Relaxed point defects in V6O13 (Fmmm)

Each is one defect in a periodic cell, named by the atoms that it adds and removes. Nearby atoms may have rearranged, and its site needn't be the most stable one. Unless it was free, the lattice is the bulk crystal's, which may come from another functional.

One O vacancy (O77V36, net moment 0.9 μB), relaxed in r2SCAN:
113
Lattice="-5.5075 5.9066 0 0 11.8131 0 0 23.6262 -19.8205" pbc="T T T"
O 0 23.708 -19.763
O -1.776 25.723 -19.767
O -3.732 31.63 -19.767
O 0 21.768 -17.887
O -3.701 25.413 -17.876
O -1.783 27.756 -17.859
O -1.807 31.32 -17.876
O -3.725 33.662 -17.859
V 0 21.891 -16.254
V -3.678 25.388 -16.239
V -1.826 27.827 -16.224
V -1.83 31.295 -16.239
V -3.681 33.733 -16.224
O 0 23.615 -16.027
O -3.663 23.642 -15.919
O -1.804 25.723 -15.931
O -1.845 29.548 -15.919
O -3.704 31.63 -15.931
O 0 19.822 -15.813
O -1.847 21.547 -15.849
V 0 25.379 -15.763
O -3.661 27.453 -15.849
O 0 27.498 -15.733
O -1.842 19.839 -13.912
O -3.68 21.512 -13.889
O 0 21.564 -13.892
O -3.666 25.746 -13.912
O 0 25.669 -13.894
O -1.828 27.419 -13.889
O 0 17.732 -13.795
O -1.873 23.639 -13.811
O -3.635 29.546 -13.811
V 0 19.514 -13.513
V -1.838 21.919 -13.506
V -3.67 27.826 -13.506
V 0 27.859 -13.52
V -1.894 25.381 -13.447
V -3.614 31.288 -13.447
O 0 15.924 -11.878
O 0 19.534 -11.873
O -1.844 21.853 -11.871
O -3.664 27.759 -11.871
O -3.655 19.504 -11.826
O -1.853 25.41 -11.826
O 0 13.923 -9.889
O -1.838 15.609 -9.895
V -3.674 15.972 -9.891
V 0 15.968 -9.91
O -3.67 17.719 -9.877
O 0 17.717 -9.921
V -3.67 19.475 -9.851
V 0 19.473 -9.918
O -1.832 19.833 -9.896
O -3.669 21.516 -9.895
O 0 21.519 -9.92
V -1.833 21.878 -9.891
O -1.837 23.625 -9.877
V -1.838 25.382 -9.851
O -3.676 25.74 -9.896
O 0 19.502 -7.952
O -1.848 13.608 -7.93
O -3.701 15.92 -7.936
O 0 15.92 -7.948
O -3.659 19.514 -7.93
O -1.806 21.827 -7.936
V 0 7.607 -6.318
V -1.824 10.095 -6.295
V -1.879 13.57 -6.285
V -3.683 16.001 -6.295
V 0 15.955 -6.306
V -3.628 19.476 -6.285
O -1.862 11.791 -6.004
O -3.646 17.697 -6.004
O 0 17.728 -6.011
O 0 9.728 -5.879
O -3.713 13.893 -5.903
O 0 13.875 -5.886
O -1.859 15.616 -5.937
O -1.794 19.8 -5.903
O -3.648 21.522 -5.937
O -1.844 13.884 -4.052
O -3.663 19.791 -4.052
O -1.864 9.706 -3.979
O 0 11.801 -3.978
O -3.644 15.612 -3.979
O 0 15.656 -4.05
O 0 7.997 -3.919
O -3.674 11.796 -3.89
V 0 13.466 -3.858
O -1.834 17.703 -3.89
V -1.853 7.65 -3.594
V 0 9.993 -3.599
V -3.687 10.081 -3.61
V -3.654 13.557 -3.594
V -1.821 15.988 -3.61
O 0 13.561 -2.053
O -1.903 7.694 -1.953
O -3.703 9.99 -1.97
O 0 10.082 -1.952
O -3.604 13.6 -1.953
O -1.805 15.897 -1.97
V 0 1.73 -0.365
O 0 8.03 -0.058
O 0 3.744 -0.008
V -1.827 4.144 -0.003
O -1.814 5.894 -0.014
V -1.839 7.648 -0.009
O -1.849 9.707 -0.001
V 0 10.03 -0.018
V -3.68 10.05 -0.003
O -3.693 11.801 -0.014
V -3.669 13.554 -0.009
O -3.659 15.613 -0.001
